Relaxed structures: Sr2ScO3F

One point defect at a time was put into Sr2ScO3F: F vacancy; Sr vacancy (22-fold site); Sr vacancy (5-fold site). The perfect cell has 28 atoms. Its lattice was held, and the atoms relaxed.

Sr2ScO3F (P4/nmm), relaxed in r2SCAN:
{"group": "P4/nmm", "origin": 2, "cell": {"a": 4.044, "c": 12.877}, "sites": [["F", "2c", 0.25, 0.25, 0.5691], ["O", "2c", 0.25, 0.25, 0.9175], ["O", "4f", 0.25, 0.75, 0.2613], ["Sc", "2c", 0.25, 0.25, 0.7626], ["Sr", "2c", 0.25, 0.25, 0.104], ["Sr", "2c", 0.25, 0.25, 0.3781]]}

Sr2ScO3F (P4/nmm), relaxed in r2SCAN+D3(BJ)-ATM:
{"group": "P4/nmm", "origin": 2, "cell": {"a": 4.033, "c": 12.843}, "sites": [["F", "2c", 0.25, 0.25, 0.5692], ["O", "2c", 0.25, 0.25, 0.9176], ["O", "4f", 0.25, 0.75, 0.2615], ["Sc", "2c", 0.25, 0.25, 0.7625], ["Sr", "2c", 0.25, 0.25, 0.1041], ["Sr", "2c", 0.25, 0.25, 0.3784]]}

A neutral F vacancy in Sr2ScO3F (P4/nmm), 28-atom cell, spin-polarized, relaxed in r2SCAN:
27
Lattice="-4.0441 4.0441 0 -4.0441 -4.0441 0 4.0441 0 12.8768" pbc="T T T"
O -4.044 -2.022 1.061
O -4.044 2.022 1.061
Sr -6.066 0 1.333
Sr -2.022 0 1.362
Sc -4.044 -2.022 3.056
Sc -4.044 2.022 3.056
O -2.022 -2.021 3.355
O -4.043 0 3.355
O -0.001 0 3.355
O -2.022 2.021 3.355
Sr -6.066 0 4.833
Sr -2.022 0 4.884
F -4.044 -2.022 5.522
F -4.044 2.022 5.522
F -2.022 0 7.352
Sr 0 -2.022 8.006
Sr 0 2.022 8.006
O -2.022 -2.028 9.517
O -4.051 0 9.517
O 0.006 0 9.517
O -2.022 2.028 9.517
Sc -2.022 0 9.812
Sc 2.022 0 9.862
Sr 0 -2.022 11.546
Sr 0 2.022 11.546
O -2.022 0 11.807
O 2.022 0 11.84

A neutral F vacancy in Sr2ScO3F (P4/nmm), 28-atom cell, spin-polarized, relaxed in PBEsol:
27
Lattice="-4.0247 4.0247 0 -4.0247 -4.0247 0 4.0247 0 12.7801" pbc="T T T"
O -4.025 -2.012 1.047
O -4.025 2.012 1.047
Sr -6.037 0 1.322
Sr -2.012 0 1.354
Sc -4.025 -2.012 3.033
Sc -4.025 2.012 3.033
O -2.012 -2.011 3.334
O -4.023 0 3.334
O -0.001 0 3.334
O -2.012 2.011 3.334
Sr -6.037 0 4.793
Sr -2.012 0 4.847
F -4.025 -2.012 5.488
F -4.025 2.012 5.488
F -2.012 0 7.292
Sr 0 -2.012 7.947
Sr 0 2.012 7.947
O -2.012 -2.019 9.441
O -4.031 0 9.441
O 0.007 0 9.441
O -2.012 2.019 9.441
Sc -2.012 0 9.737
Sc 2.012 0 9.787
Sr 0 -2.012 11.455
Sr 0 2.012 11.455
O -2.012 0 11.724
O 2.012 0 11.758

A neutral Sr vacancy (22-fold site) in Sr2ScO3F (P4/nmm), 28-atom cell, spin-polarized, relaxed in r2SCAN:
27
Lattice="-4.0441 4.0441 0 -4.0441 -4.0441 0 4.0441 0 12.8768" pbc="T T T"
O -4.044 -2.022 1.063
O -4.044 2.022 1.063
Sr -2.022 0 1.391
Sc -4.044 -2.022 3.142
Sc -4.044 2.022 3.142
O -2.022 -1.967 3.418
O -3.989 0 3.418
O -0.055 0 3.418
O -2.022 1.967 3.418
Sr -6.066 0 4.774
Sr -2.022 0 4.92
F -4.044 -2.022 5.527
F -4.044 2.022 5.527
F 2.022 0 7.277
F -2.022 0 7.357
Sr 0 -2.022 7.983
Sr 0 2.022 7.983
O -2.022 -2.03 9.492
O -4.052 0 9.492
O 0.008 0 9.492
O -2.022 2.03 9.492
Sc -2.022 0 9.784
Sc 2.022 0 9.812
Sr 0 -2.022 11.493
Sr 0 2.022 11.493
O -2.022 0 11.739
O 2.022 0 11.822

A neutral Sr vacancy (22-fold site) in Sr2ScO3F (P4/nmm), 28-atom cell, spin-polarized, relaxed in PBEsol:
27
Lattice="-4.0247 4.0247 0 -4.0247 -4.0247 0 4.0247 0 12.7801" pbc="T T T"
O -4.025 -2.012 1.042
O -4.025 2.012 1.042
Sr -2.012 0 1.329
Sc -4.025 -2.012 3.01
Sc -4.025 2.012 3.01
O -2.012 -1.955 3.398
O -3.968 0 3.398
O -0.057 0 3.398
O -2.012 1.955 3.398
Sr -6.037 0 4.765
Sr -2.012 0 4.898
F -4.025 -2.012 5.525
F -4.025 2.012 5.525
F 2.012 0 7.237
F -2.012 0 7.315
Sr 0 -2.012 7.927
Sr 0 2.012 7.927
O -2.012 -2.018 9.417
O -4.031 0 9.417
O 0.006 0 9.417
O -2.012 2.018 9.417
Sc -2.012 0 9.701
Sc 2.012 0 9.74
Sr 0 -2.012 11.483
Sr 0 2.012 11.483
O -2.012 0 11.651
O 2.012 0 11.723

A neutral Sr vacancy (5-fold site) in Sr2ScO3F (P4/nmm), 28-atom cell, spin-polarized, relaxed in r2SCAN:
27
Lattice="-4.0441 4.0441 0 -4.0441 -4.0441 0 4.0441 0 12.8768" pbc="T T T"
O -4.044 -2.022 1.11
O -4.044 2.022 1.11
Sr -2.022 0 1.338
Sr -6.066 0 1.482
Sc -4.044 -2.022 3.22
O -2.022 -1.936 3.217
O -3.958 0 3.217
O -0.086 0 3.217
O -2.022 1.936 3.217
Sc -4.044 2.022 3.22
Sr -2.022 0 4.925
F -4.044 -2.022 5.442
F -4.044 2.022 5.442
F -2.022 0 7.348
F 2.022 0 7.55
Sr 0 -2.022 7.897
Sr 0 2.022 7.897
O -2.022 -2.009 9.536
O -4.031 0 9.536
O -0.013 0 9.536
O -2.022 2.009 9.536
Sc 2.022 0 9.759
Sc -2.022 0 9.863
Sr 0 -2.022 11.568
Sr 0 2.022 11.568
O 2.022 0 11.798
O -2.022 0 11.861

A neutral Sr vacancy (5-fold site) in Sr2ScO3F (P4/nmm), 28-atom cell, spin-polarized, relaxed in PBEsol:
27
Lattice="-4.0247 4.0247 0 -4.0247 -4.0247 0 4.0247 0 12.7801" pbc="T T T"
O -4.025 -2.012 1.096
O -4.025 2.012 1.096
Sr -2.012 0 1.338
Sr -6.037 0 1.481
Sc -4.025 -2.012 3.2
O -2.012 -1.925 3.18
O -3.937 0 3.18
O -0.087 0 3.18
O -2.012 1.925 3.18
Sc -4.025 2.012 3.2
Sr -2.012 0 4.878
F -4.025 -2.012 5.404
F -4.025 2.012 5.404
F -2.012 0 7.282
F 2.012 0 7.495
Sr 0 -2.012 7.854
Sr 0 2.012 7.854
O -2.012 -1.998 9.466
O -4.011 0 9.466
O -0.014 0 9.466
O -2.012 1.998 9.466
Sc 2.012 0 9.684
Sc -2.012 0 9.791
Sr 0 -2.012 11.476
Sr 0 2.012 11.476
O 2.012 0 11.716
O -2.012 0 11.785

A neutral Sr vacancy (5-fold site) in Sr2ScO3F (P4/nmm), 28-atom cell, spin-polarized, relaxed in r2SCAN+D3(BJ)-ATM:
27
Lattice="-4.0328 4.0328 0 -4.0328 -4.0328 0 4.0328 0 12.8431" pbc="T T T"
O -4.033 -2.016 1.106
O -4.033 2.016 1.106
Sr -2.016 0 1.334
Sr -6.049 0 1.477
Sc -4.033 -2.016 3.213
O -2.016 -1.931 3.213
O -3.948 0 3.213
O -0.085 0 3.213
O -2.016 1.931 3.213
Sc -4.033 2.016 3.213
Sr -2.016 0 4.917
F -4.033 -2.016 5.43
F -4.033 2.016 5.43
F -2.016 0 7.333
F 2.016 0 7.521
Sr 0 -2.016 7.872
Sr 0 2.016 7.872
O -2.016 -2.003 9.508
O -4.02 0 9.508
O -0.013 0 9.508
O -2.016 2.003 9.508
Sc 2.016 0 9.732
Sc -2.016 0 9.836
Sr 0 -2.016 11.538
Sr 0 2.016 11.538
O -2.016 0 11.832
O 2.016 0 11.768
